Relaxed structures from a DFT study of the gas-phase oxidative addition Ir(EtCp) + SiH2Cl2 → Ir(SiH2Cl)(EtCp)Cl

They can include metastable forms and fragments. Learned potentials proposed many of the starting structures.

A free molecule (7 C, 2 Cl, 11 H, 1 Ir and 1 Si atoms, singlet), relaxed in ωB97X-D3(BJ):
22
pbc="F F F"
Ir -0.041 0.991 0.938
C 0.983 -0.912 -2.027
H 1.123 0.179 -2.002
H -0.024 -1.112 -2.422
H 1.71 -1.333 -2.737
C 1.182 -1.522 -0.641
H 2.202 -1.318 -0.277
H 1.084 -2.621 -0.691
C 0.21 -1.037 0.398
C -1.165 -0.667 0.192
H -1.689 -0.614 -0.759
C -1.675 -0.251 1.459
H -2.677 0.133 1.647
C -0.678 -0.562 2.482
H -0.782 -0.355 3.547
C 0.458 -1.048 1.842
H 1.413 -1.29 2.308
Cl 1.347 2.611 1.698
Si -0.534 2.471 -0.803
H 0.635 2.766 -1.672
H -1.103 3.763 -0.344
Cl -1.978 1.729 -2.136

The products' complex (7 C, 2 Cl, 11 H, 1 Ir and 1 Si atoms, triplet), relaxed in ωB97X-D3(BJ):
22
pbc="F F F"
Ir -0.083 0.081 -1.427
C 1.938 -1.146 1.375
H 1.82 -2.193 1.052
H 2.355 -0.577 0.53
H 2.667 -1.131 2.199
C 0.608 -0.538 1.82
H 0.763 0.501 2.144
H 0.213 -1.086 2.694
C -0.45 -0.542 0.751
C -1.267 0.575 0.365
H -1.248 1.551 0.85
C -2.198 0.158 -0.651
H -2.966 0.778 -1.111
C -1.915 -1.198 -0.948
H -2.418 -1.811 -1.695
C -0.827 -1.62 -0.095
H -0.369 -2.61 -0.104
Cl 1.319 -0.463 -3.069
Si 0.339 2.373 -1.329
H 1.089 2.865 -2.509
H -0.887 3.197 -1.165
Cl 1.518 2.834 0.324
